Relaxed structures from a DFT study of the D022 Al3Nb(112) / 7.3 Cl atoms per nm² / D022 Al3Nb(112) junction

They can include metastable forms and reference structures, such as a clean host or a free molecule. Learned potentials proposed many of the starting structures, and made any amorphous part.

The stack (Al90Cl6Nb30), relaxed in r2SCAN under constraints:
126
Lattice="7.4268 0 0 -2.9747 11.1157 0 0 0 37" pbc="T T F"
Al 1.241 0.658 6.5
Nb 5.944 1.584 6.5
Al 3.221 2.51 6.5
Al 0.497 3.437 6.5
Al 5.201 4.363 6.5
Nb 2.477 5.289 6.5
Al -0.246 6.216 6.5
Al 4.457 7.142 6.5
Al 1.734 8.068 6.5
Nb -0.99 8.995 6.5
Al 3.713 9.921 6.5
Al 0.99 10.847 6.5
Al 6.934 0.526 8.792
Al 4.211 1.453 8.792
Nb 1.487 2.379 8.792
Al 6.191 3.305 8.792
Al 3.467 4.231 8.792
Al 0.744 5.158 8.792
Nb 5.447 6.084 8.792
Al 2.723 7.01 8.792
Al 0 7.937 8.792
Al 4.703 8.863 8.792
Nb 1.98 9.789 8.792
Al -0.744 10.716 8.792
Al 5.198 0.399 11.1
Al 2.475 1.323 11.084
Al -0.258 2.254 11.09
Nb 4.449 3.184 11.087
Al 1.722 4.116 11.075
Al -1.001 5.039 11.092
Al 3.699 5.968 11.078
Nb 0.979 6.891 11.087
Al -1.742 7.82 11.091
Al 2.958 8.742 11.101
Al 0.239 9.66 11.098
Nb -2.489 10.595 11.096
Al 2.701 3.079 13.336
Al 4.664 4.93 13.35
Nb 3.46 0.282 13.419
Al 0.726 1.191 13.384
Al 5.448 2.117 13.376
Nb -0.028 3.981 13.42
Al 1.956 5.844 13.366
Al -0.763 6.774 13.385
Nb 3.947 7.689 13.428
Al 1.231 8.595 13.417
Al -1.5 9.544 13.376
Al 3.205 10.444 13.418
Al 3.672 2.064 15.562
Al 5.592 3.891 15.611
Nb 2.941 4.767 15.642
Al 0.297 5.748 15.627
Al 1.674 0.107 15.662
Nb 6.364 1.117 15.698
Al 1.089 2.817 15.712
Nb -0.508 8.502 15.668
Al 4.259 9.392 15.739
Al 5.024 6.545 15.761
Al 2.223 7.515 15.774
Al 1.523 10.24 15.753
Cl -0.667 3.053 17.498
Cl 4.914 0.406 17.734
Cl 3.364 8.306 17.808
Cl 3.026 4.566 18.216
Cl -0.428 8.426 18.218
Cl 0.976 0.784 18.93
Nb 3.14 4.416 20.737
Al 5.066 6.328 20.654
Al 1.62 10.036 20.679
Al 1.004 2.746 20.754
Al 5.787 3.505 20.806
Al 0.374 5.427 20.773
Al 2.331 7.188 20.806
Nb -0.329 8.122 20.756
Al 4.348 9.087 20.816
Al -1.074 10.844 20.848
Nb 6.611 0.692 20.864
Al 3.909 1.677 20.863
Nb 2.107 1.516 23.044
Al 4.833 0.578 23.11
Al -0.625 2.433 23.09
Al 4.095 3.375 23.096
Al 1.371 4.312 23.078
Nb -1.35 5.226 23.09
Al 3.366 6.145 23.069
Al 0.64 7.06 23.087
Al -2.087 7.989 23.076
Nb 2.608 8.918 23.086
Al -0.098 9.825 23.115
Al -2.835 10.766 23.104
Al 3.095 0.468 25.384
Al 0.373 1.389 25.386
Nb 5.077 2.315 25.388
Al 2.355 3.247 25.381
Al -0.371 4.169 25.387
Al 4.333 5.094 25.383
Nb 1.614 6.016 25.382
Al -1.108 6.949 25.382
Al 3.594 7.868 25.383
Al 0.87 8.792 25.395
Nb -1.853 9.726 25.386
Al 2.851 10.652 25.392
Al 1.355 0.341 27.685
Al 6.058 1.267 27.685
Al 3.335 2.194 27.685
Nb 0.611 3.12 27.685
Al 5.315 4.046 27.685
Al 2.591 4.973 27.685
Al -0.132 5.899 27.685
Nb 4.571 6.825 27.685
Al 1.847 7.751 27.685
Al -0.876 8.678 27.685
Al 3.827 9.604 27.685
Nb 1.104 10.53 27.685
Nb 7.048 0.209 29.977
Al 4.325 1.136 29.977
Al 1.601 2.062 29.977
Al 6.304 2.988 29.977
Nb 3.581 3.915 29.977
Al 0.857 4.841 29.977
Al 5.561 5.767 29.977
Al 2.837 6.694 29.977
Nb 0.114 7.62 29.977
Al 4.817 8.546 29.977
Al 2.094 9.473 29.977
Al -0.63 10.399 29.977

The stack (Al90Cl6Nb30), relaxed in r2SCAN under constraints:
126
Lattice="7.4268 0 0 -2.9747 11.1157 0 0 0 37" pbc="T T F"
Al 1.241 0.658 6.5
Nb 5.944 1.584 6.5
Al 3.221 2.51 6.5
Al 0.497 3.437 6.5
Al 5.201 4.363 6.5
Nb 2.477 5.289 6.5
Al -0.246 6.216 6.5
Al 4.457 7.142 6.5
Al 1.734 8.068 6.5
Nb -0.99 8.995 6.5
Al 3.713 9.921 6.5
Al 0.99 10.847 6.5
Al 6.934 0.526 8.792
Al 4.211 1.453 8.792
Nb 1.487 2.379 8.792
Al 6.191 3.305 8.792
Al 3.467 4.231 8.792
Al 0.744 5.158 8.792
Nb 5.447 6.084 8.792
Al 2.723 7.01 8.792
Al 0 7.937 8.792
Al 4.703 8.863 8.792
Nb 1.98 9.789 8.792
Al -0.744 10.716 8.792
Al 5.193 0.404 11.096
Al 2.468 1.33 11.087
Al -0.26 2.259 11.09
Nb 4.445 3.187 11.084
Al 1.724 4.112 11.087
Al -1 5.039 11.088
Al 3.702 5.966 11.089
Nb 0.982 6.893 11.089
Al -1.744 7.823 11.089
Al 2.956 8.747 11.108
Al 0.237 9.663 11.098
Nb -2.491 10.595 11.092
Nb 3.443 0.281 13.383
Al 0.716 1.201 13.387
Al 5.418 2.141 13.37
Al 2.704 3.06 13.385
Nb -0.019 3.986 13.393
Al 4.683 4.91 13.38
Al 1.976 5.832 13.364
Al -0.76 6.781 13.368
Nb 3.948 7.697 13.438
Al 1.23 8.613 13.429
Al -1.507 9.545 13.377
Al 3.199 10.469 13.421
Al 5.638 3.809 15.648
Nb 2.914 4.766 15.646
Al 0.275 5.749 15.598
Al 1.688 0.094 15.662
Nb 6.391 1.111 15.695
Al 3.724 2.013 15.663
Al 1.053 2.812 15.725
Al 5.029 6.492 15.724
Nb -0.514 8.505 15.685
Al 1.499 10.311 15.74
Al 2.226 7.509 15.755
Al 4.226 9.424 15.755
Cl 3.363 8.344 17.812
Cl 6.544 1.07 18.185
Cl 2.118 4.629 18.172
Cl -0.395 8.437 18.178
Cl 2.797 1.129 18.524
Cl 5.183 5.096 18.833
Al 1.939 0.123 20.576
Al 3.972 2.002 20.613
Al 1.122 3.032 20.643
Nb 3.233 4.77 20.61
Al 5.069 6.803 20.645
Al 1.692 10.341 20.611
Nb 6.673 1.045 20.697
Al 5.93 3.778 20.722
Al 2.419 7.564 20.668
Nb -0.231 8.446 20.688
Al 4.463 9.467 20.707
Al 0.515 5.769 20.773
Al 4.936 0.933 22.94
Nb 2.218 1.861 22.907
Al 4.182 3.721 22.948
Nb -1.265 5.566 22.939
Al -0.012 10.205 22.933
Al 0.246 0.004 22.986
Al -0.51 2.766 23.002
Al 1.473 4.638 22.986
Al 3.436 6.499 22.96
Al 0.726 7.427 23.008
Al -1.988 8.362 22.987
Nb 2.717 9.269 22.985
Al 3.204 0.812 25.246
Al 0.479 1.734 25.272
Nb 5.177 2.668 25.259
Al 2.461 3.588 25.261
Al -0.275 4.52 25.27
Al 4.43 5.441 25.258
Nb 1.712 6.362 25.267
Al -1.012 7.3 25.273
Al 3.687 8.226 25.278
Al 0.963 9.154 25.263
Nb -1.751 10.077 25.268
Al 2.948 11.009 25.262
Al 1.455 0.692 27.564
Al 6.159 1.618 27.564
Al 3.435 2.544 27.564
Nb 0.712 3.471 27.564
Al 5.415 4.397 27.564
Al 2.691 5.323 27.564
Al -0.032 6.249 27.564
Nb 4.671 7.176 27.564
Al 1.948 8.102 27.564
Al -0.776 9.028 27.564
Al 3.927 9.955 27.564
Nb 1.204 10.881 27.564
Nb 7.148 0.56 29.855
Al 4.425 1.486 29.855
Al 1.701 2.413 29.855
Al 6.405 3.339 29.855
Nb 3.681 4.265 29.855
Al 0.958 5.192 29.855
Al 5.661 6.118 29.855
Al 2.938 7.044 29.855
Nb 0.214 7.971 29.855
Al 4.917 8.897 29.855
Al 2.194 9.823 29.855
Al -0.53 10.749 29.855

The stack (Al90Cl6Nb30), relaxed in r2SCAN under constraints:
126
Lattice="7.4268 0 0 -2.9747 11.1157 0 0 0 37" pbc="T T F"
Al 1.241 0.658 6.5
Nb 5.944 1.584 6.5
Al 3.221 2.51 6.5
Al 0.497 3.437 6.5
Al 5.201 4.363 6.5
Nb 2.477 5.289 6.5
Al -0.246 6.216 6.5
Al 4.457 7.142 6.5
Al 1.734 8.068 6.5
Nb -0.99 8.995 6.5
Al 3.713 9.921 6.5
Al 0.99 10.847 6.5
Al 6.934 0.526 8.792
Al 4.211 1.453 8.792
Nb 1.487 2.379 8.792
Al 6.191 3.305 8.792
Al 3.467 4.231 8.792
Al 0.744 5.158 8.792
Nb 5.447 6.084 8.792
Al 2.723 7.01 8.792
Al 0 7.937 8.792
Al 4.703 8.863 8.792
Nb 1.98 9.789 8.792
Al -0.744 10.716 8.792
Al 5.191 0.409 11.092
Al 2.464 1.335 11.095
Al -0.26 2.258 11.092
Nb 4.445 3.187 11.086
Al 1.724 4.115 11.092
Al -1.003 5.04 11.095
Al 3.7 5.964 11.092
Nb 0.978 6.892 11.086
Al -1.744 7.82 11.092
Al 2.957 8.746 11.095
Al 0.232 9.669 11.092
Nb -2.49 10.598 11.086
Nb 3.448 0.283 13.394
Al 0.718 1.213 13.398
Al 5.423 2.14 13.376
Al 2.699 3.069 13.397
Nb -0.019 3.988 13.394
Al 4.678 4.918 13.398
Al 1.956 5.845 13.376
Al -0.768 6.775 13.397
Nb 3.94 7.693 13.394
Al 1.211 8.623 13.398
Al -1.511 9.55 13.376
Al 3.192 10.48 13.397
Al 3.737 2.019 15.644
Al 0.27 5.724 15.644
Al 4.229 9.429 15.644
Al 1.699 0.107 15.659
Nb 6.392 1.102 15.687
Al 5.658 3.813 15.659
Nb 2.925 4.807 15.687
Al 2.191 7.518 15.659
Nb -0.543 8.513 15.687
Al 1.033 2.853 15.793
Al 4.992 6.558 15.793
Al 1.525 10.264 15.793
Cl 6.412 0.911 18.292
Cl 2.945 4.616 18.292
Cl -0.522 8.321 18.292
Cl 2.941 0.441 18.786
Cl -0.526 4.147 18.786
Cl 3.433 7.852 18.786
Al 4.742 0.311 20.626
Al 1.275 4.016 20.625
Al 5.235 7.721 20.626
Al 1.838 1.357 20.723
Nb 6.583 2.28 20.663
Al 5.797 5.062 20.723
Nb 3.116 5.985 20.663
Al 2.33 8.767 20.723
Nb -0.351 9.69 20.663
Al 3.935 3.178 20.764
Al 0.468 6.883 20.764
Al 4.428 10.588 20.764
Al 6.338 0.491 23.01
Nb 3.609 1.419 22.955
Al 0.871 2.356 23.017
Al 5.596 3.273 23
Al 2.871 4.196 23.009
Nb 0.142 5.124 22.955
Al 4.831 6.061 23.017
Al 2.129 6.978 23
Al -0.596 7.902 23.01
Nb 4.102 8.829 22.955
Al 1.364 9.767 23.017
Al -1.338 10.683 23
Nb 0.644 0.628 25.283
Al 5.356 1.554 25.291
Al 2.634 2.471 25.296
Al -0.099 3.405 25.298
Nb 4.604 4.333 25.283
Al 1.889 5.259 25.291
Al -0.833 6.177 25.296
Al 3.861 7.11 25.298
Nb 1.137 8.039 25.283
Al -1.579 8.964 25.291
Al 3.127 9.882 25.296
Al 0.394 10.815 25.298
Al 2.389 0.748 27.589
Al -0.335 1.674 27.589
Al 4.369 2.6 27.589
Nb 1.645 3.526 27.589
Al -1.078 4.453 27.589
Al 3.625 5.379 27.589
Al 0.902 6.305 27.589
Nb -1.822 7.232 27.589
Al 2.881 8.158 27.589
Al 0.158 9.084 27.589
Al -2.566 10.011 27.589
Nb 2.138 10.937 27.589
Al 4.123 0.879 29.881
Al 1.399 1.805 29.881
Nb 6.102 2.732 29.881
Al 3.379 3.658 29.881
Al 0.655 4.584 29.881
Al 5.359 5.511 29.881
Nb 2.635 6.437 29.881
Al -0.088 7.363 29.881
Al 4.615 8.29 29.881
Al 1.891 9.216 29.881
Nb -0.832 10.142 29.881
Al 3.871 11.068 29.881

The stack (Al90Cl6Nb30), relaxed in r2SCAN under constraints:
126
Lattice="7.4268 0 0 -2.9747 11.1157 0 0 0 37" pbc="T T F"
Al 1.241 0.658 6.5
Nb 5.944 1.584 6.5
Al 3.221 2.51 6.5
Al 0.497 3.437 6.5
Al 5.201 4.363 6.5
Nb 2.477 5.289 6.5
Al -0.246 6.216 6.5
Al 4.457 7.142 6.5
Al 1.734 8.068 6.5
Nb -0.99 8.995 6.5
Al 3.713 9.921 6.5
Al 0.99 10.847 6.5
Al 6.934 0.526 8.792
Al 4.211 1.453 8.792
Nb 1.487 2.379 8.792
Al 6.191 3.305 8.792
Al 3.467 4.231 8.792
Al 0.744 5.158 8.792
Nb 5.447 6.084 8.792
Al 2.723 7.01 8.792
Al 0 7.937 8.792
Al 4.703 8.863 8.792
Nb 1.98 9.789 8.792
Al -0.744 10.716 8.792
Al 5.193 0.41 11.097
Al 2.47 1.331 11.088
Al -0.26 2.255 11.101
Nb 4.448 3.185 11.098
Al 1.726 4.111 11.092
Al -0.997 5.033 11.099
Al 3.698 5.964 11.08
Nb 0.977 6.888 11.083
Al -1.742 7.818 11.082
Al 2.96 8.741 11.085
Al 0.236 9.667 11.088
Nb -2.49 10.601 11.093
Nb 3.456 0.281 13.39
Al 0.721 1.193 13.399
Al 5.43 2.13 13.41
Al 2.72 3.065 13.387
Al 4.669 4.938 13.371
Al 1.954 5.844 13.369
Al -0.782 6.78 13.378
Nb 3.942 7.686 13.371
Al 1.215 8.608 13.387
Al -1.502 9.541 13.367
Al 3.199 10.46 13.39
Nb -0.027 3.982 13.453
Al 0.245 5.781 15.608
Al 4.254 9.407 15.641
Al 1.729 0.087 15.667
Al 3.746 1.992 15.672
Al 1.14 2.77 15.72
Al 5.567 3.904 15.653
Nb 2.912 4.809 15.675
Al 2.212 7.529 15.66
Nb -0.537 8.513 15.68
Al 1.547 10.254 15.742
Nb 6.405 1.096 15.754
Al 4.938 6.617 15.852
Cl -0.647 3.07 17.521
Cl 2.463 4.556 18.192
Cl 3.648 11.1 18.217
Cl -0.229 8.483 18.313
Cl 3.526 0.668 18.764
Cl 4.093 7.648 18.841
Nb 5.483 0.591 20.631
Al 0.071 2.445 20.577
Nb -1.45 8.041 20.637
Al 0.672 9.683 20.639
Al 2.735 1.62 20.717
Al 4.797 3.325 20.729
Nb 2.04 4.321 20.736
Al -0.619 5.2 20.68
Al 4.184 5.968 20.655
Al 1.287 6.989 20.809
Al 3.273 8.961 20.753
Al -2.216 10.762 20.766
Nb -0.409 10.918 22.926
Al -0.17 0.747 22.998
Al 4.53 1.665 22.975
Al 1.794 2.596 23.022
Nb -0.909 3.504 23.017
Al 3.795 4.416 23.01
Al 1.075 5.351 23.035
Al -1.63 6.274 22.982
Nb 3.067 7.212 22.962
Al 0.335 8.14 23.018
Al -2.377 9.049 22.995
Al 2.313 10.014 23.018
Al 1.579 0.843 25.286
Al 6.274 1.774 25.293
Nb 3.554 2.701 25.292
Al 0.831 3.631 25.31
Al 5.536 4.556 25.304
Al 2.814 5.478 25.299
Nb 0.086 6.42 25.293
Al 4.797 7.337 25.286
Al 2.077 8.257 25.3
Al -0.66 9.188 25.294
Nb 4.045 10.115 25.28
Al 1.322 11.048 25.293
Al 6.042 0.048 27.592
Al 3.319 0.975 27.592
Nb 0.595 1.901 27.592
Al 5.299 2.827 27.592
Al 2.575 3.753 27.592
Al -0.148 4.68 27.592
Nb 4.555 5.606 27.592
Al 1.832 6.532 27.592
Al -0.892 7.459 27.592
Al 3.811 8.385 27.592
Nb 1.088 9.311 27.592
Al -1.636 10.238 27.592
Al 0.349 0.18 29.884
Nb 5.053 1.106 29.884
Al 2.329 2.032 29.884
Al -0.394 2.959 29.884
Al 4.309 3.885 29.884
Nb 1.585 4.811 29.884
Al -1.138 5.738 29.884
Al 3.565 6.664 29.884
Al 0.842 7.59 29.884
Nb -1.882 8.517 29.884
Al 2.821 9.443 29.884
Al 0.098 10.369 29.884

The stack (Al90Cl6Nb30), relaxed in r2SCAN under constraints:
126
Lattice="7.4268 0 0 -2.9747 11.1157 0 0 0 37" pbc="T T F"
Al 1.241 0.658 6.5
Nb 5.944 1.584 6.5
Al 3.221 2.51 6.5
Al 0.497 3.437 6.5
Al 5.201 4.363 6.5
Nb 2.477 5.289 6.5
Al -0.246 6.216 6.5
Al 4.457 7.142 6.5
Al 1.734 8.068 6.5
Nb -0.99 8.995 6.5
Al 3.713 9.921 6.5
Al 0.99 10.847 6.5
Al 6.934 0.526 8.792
Al 4.211 1.453 8.792
Nb 1.487 2.379 8.792
Al 6.191 3.305 8.792
Al 3.467 4.231 8.792
Al 0.744 5.158 8.792
Nb 5.447 6.084 8.792
Al 2.723 7.01 8.792
Al 0 7.937 8.792
Al 4.703 8.863 8.792
Nb 1.98 9.789 8.792
Al -0.744 10.716 8.792
Al 5.197 0.406 11.091
Al 2.476 1.324 11.086
Al -0.257 2.257 11.083
Nb 4.446 3.186 11.098
Al 1.73 4.111 11.091
Al -0.991 5.03 11.086
Al 3.702 5.963 11.083
Nb 0.979 6.891 11.098
Al -1.737 7.816 11.091
Al 2.968 8.735 11.086
Al 0.235 9.668 11.083
Nb -2.488 10.596 11.098
Nb 3.45 0.272 13.426
Al 0.711 1.21 13.366
Al 5.436 2.126 13.383
Al 2.713 3.049 13.373
Nb -0.017 3.977 13.426
Al 4.671 4.915 13.366
Al 1.969 5.831 13.383
Al -0.754 6.754 13.373
Nb 3.943 7.682 13.426
Al 1.204 8.62 13.366
Al -1.498 9.537 13.383
Al 3.206 10.459 13.373
Al 3.777 2.029 15.625
Al 0.31 5.734 15.625
Al 4.27 9.44 15.625
Al 1.68 0.209 15.657
Nb 6.428 1.129 15.718
Al 5.64 3.914 15.657
Nb 2.961 4.834 15.718
Al 2.172 7.619 15.657
Nb -0.506 8.539 15.718
Al 1.114 2.872 15.756
Al 5.074 6.577 15.756
Al 1.607 10.282 15.756
Cl -0.68 3.011 17.581
Cl 3.279 6.717 17.581
Cl -0.188 10.422 17.581
Cl 2.875 3.452 18.124
Cl -0.592 7.157 18.124
Cl 3.367 10.862 18.124
Al 0.901 1.712 20.64
Al 4.861 5.417 20.64
Al 1.393 9.122 20.64
Nb 2.952 3.491 20.741
Nb -0.516 7.196 20.741
Nb 3.444 10.902 20.741
Al 3.687 0.779 20.79
Al 5.609 2.578 20.787
Al 0.219 4.485 20.79
Al 2.142 6.284 20.787
Al 4.179 8.19 20.79
Al -1.326 9.989 20.787
Al 6.646 1.526 23.044
Al 1.198 3.379 23.044
Al 3.179 5.231 23.044
Al 5.158 7.084 23.044
Al -0.288 8.936 23.044
Al 1.69 10.789 23.044
Nb 1.937 0.605 23.058
Al 3.922 2.451 23.064
Nb 5.896 4.31 23.058
Al 0.455 6.157 23.064
Nb 2.429 8.015 23.058
Al 4.415 9.862 23.064
Al 0.194 0.479 25.351
Nb 4.9 1.407 25.357
Al 2.178 2.336 25.352
Al -0.547 3.26 25.351
Al 4.154 4.185 25.351
Nb 1.433 5.112 25.357
Al -1.289 6.042 25.352
Al 3.413 6.965 25.351
Al 0.686 7.89 25.351
Nb -2.034 8.817 25.357
Al 2.671 9.747 25.352
Al -0.054 10.67 25.351
Al 5.878 0.362 27.653
Al 3.154 1.288 27.653
Nb 0.431 2.215 27.653
Al 5.134 3.141 27.653
Al 2.41 4.067 27.653
Al -0.313 4.994 27.653
Nb 4.39 5.92 27.653
Al 1.667 6.846 27.653
Al -1.057 7.772 27.653
Al 3.647 8.699 27.653
Nb 0.923 9.625 27.653
Al -1.8 10.551 27.653
Al 4.144 0.23 29.945
Al 1.42 1.157 29.945
Al 6.124 2.083 29.945
Nb 3.4 3.009 29.945
Al 0.677 3.936 29.945
Al 5.38 4.862 29.945
Al 2.657 5.788 29.945
Nb -0.067 6.715 29.945
Al 4.636 7.641 29.945
Al 1.913 8.567 29.945
Al -0.811 9.493 29.945
Nb 3.893 10.42 29.945

The stack (Al93Cl6Nb31), relaxed in r2SCAN under constraints:
130
Lattice="7.4268 0 0 -2.9747 11.1157 0 0 0 37" pbc="T T F"
Al 1.241 0.658 6.5
Nb 5.944 1.584 6.5
Al 3.221 2.51 6.5
Al 0.497 3.437 6.5
Al 5.201 4.363 6.5
Nb 2.477 5.289 6.5
Al -0.246 6.216 6.5
Al 4.457 7.142 6.5
Al 1.734 8.068 6.5
Nb -0.99 8.995 6.5
Al 3.713 9.921 6.5
Al 0.99 10.847 6.5
Al 6.934 0.526 8.792
Al 4.211 1.453 8.792
Nb 1.487 2.379 8.792
Al 6.191 3.305 8.792
Al 3.467 4.231 8.792
Al 0.744 5.158 8.792
Nb 5.447 6.084 8.792
Al 2.723 7.01 8.792
Al 0 7.937 8.792
Al 4.703 8.863 8.792
Nb 1.98 9.789 8.792
Al -0.744 10.716 8.792
Al 5.195 0.407 11.092
Al 2.472 1.328 11.086
Al -0.259 2.262 11.085
Nb 4.445 3.189 11.101
Al 1.725 4.12 11.088
Al -0.999 5.04 11.103
Al 3.703 5.958 11.096
Nb 0.981 6.89 11.091
Al -1.736 7.809 11.091
Al 2.97 8.728 11.087
Al 0.236 9.667 11.082
Nb -2.492 10.598 11.088
Al 1.216 8.585 13.349
Nb 3.457 0.295 13.426
Al 0.718 1.219 13.366
Al 5.451 2.14 13.38
Al 2.694 3.084 13.364
Al 4.685 4.926 13.398
Al 1.954 5.845 13.4
Al -0.774 6.759 13.403
Nb 3.951 7.669 13.425
Al -1.509 9.544 13.359
Al 3.225 10.441 13.371
Nb -0.015 3.992 13.457
Al 1.648 0.139 15.607
Nb 6.395 1.116 15.649
Al 3.728 2.092 15.568
Nb -0.555 8.536 15.633
Al 1.591 10.193 15.599
Al 5.618 3.911 15.691
Nb 2.955 4.814 15.736
Al 0.247 5.771 15.691
Al 2.203 7.543 15.679
Al 4.257 9.361 15.706
Al 1.083 2.879 15.806
Al 5.008 6.627 15.992
Cl -0.634 2.774 17.609
Cl 5.164 0.001 17.711
Al 3.245 6.364 18.037
Cl 0.098 8.866 18.029
Al 3.113 3.717 18.3
Cl 2.586 1.57 18.539
Cl -0.788 5.881 18.549
Nb -2.133 8.005 18.718
Al 2.52 8.9 18.664
Cl -2.495 10.514 18.978
Al 4.962 4.138 20.84
Al 2.182 5.078 20.866
Al 5.675 1.439 21.034
Nb 3.043 2.311 20.991
Al 0.261 3.288 21.04
Nb -0.483 6 21.016
Al 4.217 6.895 20.957
Al 1.489 7.877 20.983
Al 0.85 0.663 21.071
Nb 3.545 9.662 21.072
Al 0.892 10.678 21.103
Al -1.201 8.705 21.174
Al 3.259 4.067 23.245
Nb -0.948 10.522 23.237
Al 6.695 0.35 23.328
Al 3.983 1.295 23.326
Al 1.285 2.22 23.331
Nb 5.973 3.129 23.333
Al 0.546 4.948 23.312
Al 5.236 5.89 23.287
Nb 2.522 6.802 23.271
Al 4.491 8.663 23.333
Al 1.777 9.576 23.339
Al -0.193 7.708 23.36
Nb 4.984 0.205 25.604
Al 2.261 1.141 25.609
Al -0.474 2.071 25.623
Al 4.231 2.997 25.599
Nb 1.519 3.914 25.606
Al -1.206 4.845 25.606
Al 3.503 5.761 25.591
Al 0.777 6.681 25.625
Nb -1.947 7.62 25.61
Al 2.758 8.542 25.62
Al 0.025 9.478 25.607
Al -2.697 10.397 25.608
Al 3.24 0.088 27.908
Nb 0.516 1.015 27.908
Al 5.22 1.941 27.908
Al 2.496 2.867 27.908
Al -0.227 3.794 27.908
Nb 4.476 4.72 27.908
Al 1.752 5.646 27.908
Al -0.971 6.572 27.908
Al 3.732 7.499 27.908
Nb 1.009 8.425 27.908
Al -1.715 9.351 27.908
Al 2.989 10.278 27.908
Al 6.21 0.883 30.2
Nb 3.486 1.809 30.2
Al 0.763 2.736 30.2
Al 5.466 3.662 30.2
Al 2.742 4.588 30.2
Nb 0.019 5.515 30.2
Al 4.722 6.441 30.2
Al 1.999 7.367 30.2
Al -0.725 8.293 30.2
Nb 3.978 9.22 30.2
Al 1.255 10.146 30.2
Al -1.469 11.072 30.2

The stack (Al87Cl6Nb29), relaxed in r2SCAN under constraints:
122
Lattice="7.4268 0 0 -2.9747 11.1157 0 0 0 37" pbc="T T F"
Al 1.241 0.658 6.5
Nb 5.944 1.584 6.5
Al 3.221 2.51 6.5
Al 0.497 3.437 6.5
Al 5.201 4.363 6.5
Nb 2.477 5.289 6.5
Al -0.246 6.216 6.5
Al 4.457 7.142 6.5
Al 1.734 8.068 6.5
Nb -0.99 8.995 6.5
Al 3.713 9.921 6.5
Al 0.99 10.847 6.5
Al 6.934 0.526 8.792
Al 4.211 1.453 8.792
Nb 1.487 2.379 8.792
Al 6.191 3.305 8.792
Al 3.467 4.231 8.792
Al 0.744 5.158 8.792
Nb 5.447 6.084 8.792
Al 2.723 7.01 8.792
Al 0 7.937 8.792
Al 4.703 8.863 8.792
Nb 1.98 9.789 8.792
Al -0.744 10.716 8.792
Al 5.188 0.42 11.079
Al 2.452 1.352 11.092
Al -0.253 2.272 11.08
Nb 4.445 3.19 11.089
Al 1.721 4.123 11.104
Al -1.03 5.067 11.108
Al 3.696 5.95 11.14
Nb 0.98 6.87 11.118
Al -1.756 7.814 11.071
Al 2.94 8.74 11.097
Al 0.237 9.663 11.091
Nb -2.493 10.601 11.087
Al -1.482 9.496 13.337
Al 3.202 10.479 13.345
Nb 3.443 0.28 13.374
Al 0.739 1.207 13.387
Al 5.412 2.198 13.368
Al 2.702 3.057 13.379
Nb -0.007 3.987 13.384
Al -0.811 6.789 13.356
Nb 3.929 7.722 13.381
Al 1.221 8.586 13.398
Al 4.739 4.902 13.511
Al 2.092 5.74 13.566
Al 3.902 1.941 15.521
Al 0.085 5.829 15.529
Al 1.771 0.056 15.577
Nb 6.425 1.17 15.616
Al 4.21 9.483 15.599
Al 2.267 7.484 15.724
Nb -0.502 8.511 15.653
Al 1.625 10.223 15.652
Cl 0.157 3.594 16.046
Cl -1.316 6.486 17.147
Cl 2.472 1.593 17.274
Cl 2.601 6.14 17.636
Cl 6.189 1.407 18.025
Cl 0.063 9.428 18.051
Al 0.776 3.822 20.317
Al 4.768 7.512 20.318
Al 4.137 0.229 20.509
Al 1.506 0.995 20.536
Nb 6.297 1.877 20.511
Al 3.529 2.926 20.493
Al 5.479 4.674 20.487
Nb 2.816 5.624 20.485
Al 0.092 6.584 20.513
Nb -0.631 9.297 20.522
Al 4.106 10.249 20.546
Al 2.051 8.353 20.581
Al -0.162 0.856 22.809
Al 4.539 1.804 22.791
Nb 1.806 2.718 22.789
Al -0.901 3.646 22.768
Al 3.798 4.558 22.784
Al 1.078 5.487 22.77
Nb -1.65 6.411 22.779
Al 3.065 7.316 22.795
Al 0.325 8.26 22.816
Al -2.395 9.17 22.792
Nb 2.306 10.118 22.76
Al -0.432 11.037 22.805
Al 5.52 0.732 25.087
Al 2.792 1.662 25.09
Al 0.067 2.585 25.086
Nb 4.774 3.507 25.086
Al 2.053 4.441 25.084
Al -0.669 5.359 25.079
Al 4.033 6.284 25.09
Nb 1.312 7.216 25.095
Al -1.41 8.141 25.094
Al 3.291 9.067 25.082
Al 0.566 9.993 25.093
Nb -2.158 10.92 25.093
Nb 3.775 0.611 27.388
Al 1.051 1.538 27.388
Al 5.755 2.464 27.388
Al 3.031 3.39 27.388
Nb 0.308 4.317 27.388
Al 5.011 5.243 27.388
Al 2.287 6.169 27.388
Al -0.436 7.095 27.388
Nb 4.267 8.022 27.388
Al 1.544 8.948 27.388
Al -1.18 9.874 27.388
Al 3.524 10.801 27.388
Al 2.041 0.48 29.679
Nb 6.744 1.406 29.679
Al 4.021 2.332 29.679
Al 1.297 3.259 29.679
Al 6.001 4.185 29.679
Nb 3.277 5.111 29.679
Al 0.554 6.038 29.679
Al 5.257 6.964 29.679
Al 2.534 7.89 29.679
Nb -0.19 8.817 29.679
Al 4.513 9.743 29.679
Al 1.79 10.669 29.679
